Relaxed structures from a DFT study of gaseous WCp(CO)2(NO); name: dicarbonyl(cyclopentadienyl)(nitrosyl)tungsten

They can include metastable forms and fragments. An ion may have rearranged or come apart. Learned potentials proposed many of the starting structures.

The neutral form of WCp(CO)2(NO) (7 C, 5 H, 1 N, 3 O and 1 W atoms, singlet), relaxed in ωB97X-D3(BJ):
17
pbc="F F F"
W 0.267 -0.309 -0.577
C -0.167 1.781 0.452
C 0.785 1.091 1.262
C 0.163 -0.083 1.769
C -1.18 -0.124 1.28
C -1.375 1.031 0.459
H 0.002 2.718 -0.078
H 1.809 1.409 1.459
H 0.624 -0.813 2.434
H -1.928 -0.878 1.517
H -2.298 1.304 -0.052
C -0.998 -0.86 -2.018
O -1.752 -1.137 -2.838
C 0.862 -2.208 -0.431
O 1.218 -3.293 -0.306
N 1.558 0.045 -1.789
O 2.408 0.327 -2.542

The cation of WCp(CO)2(NO) (7 C, 5 H, 1 N, 3 O and 1 W atoms, charge +1, doublet), relaxed in ωB97X-D3(BJ):
17
pbc="F F F"
W 0.193 -0.37 -0.55
C -0.134 1.729 0.383
C 0.816 1.03 1.192
C 0.153 -0.088 1.776
C -1.206 -0.086 1.338
C -1.377 1.037 0.473
H 0.054 2.643 -0.18
H 1.855 1.32 1.354
H 0.6 -0.81 2.462
H -1.979 -0.798 1.631
H -2.308 1.329 -0.017
C -1.106 -0.796 -2.127
O -1.82 -0.995 -2.979
C 0.977 -2.295 -0.366
O 1.424 -3.324 -0.236
N 1.506 0.058 -1.733
O 2.351 0.415 -2.422

The anion of WCp(CO)2(NO) (7 C, 5 H, 1 N, 3 O and 1 W atoms, charge -1, doublet), relaxed in ωB97X-D3(BJ):
17
pbc="F F F"
W 0.243 -0.336 -0.573
C -0.157 1.812 0.479
C 0.792 1.123 1.284
C 0.165 -0.052 1.794
C -1.185 -0.072 1.336
C -1.37 1.063 0.492
H 0.023 2.728 -0.083
H 1.828 1.417 1.448
H 0.629 -0.79 2.448
H -1.931 -0.832 1.563
H -2.29 1.33 -0.029
C -0.915 -1.023 -1.973
O -1.638 -1.462 -2.788
C 0.725 -2.218 -0.584
O 0.976 -3.365 -0.579
N 1.636 0.272 -1.685
O 2.469 0.404 -2.548
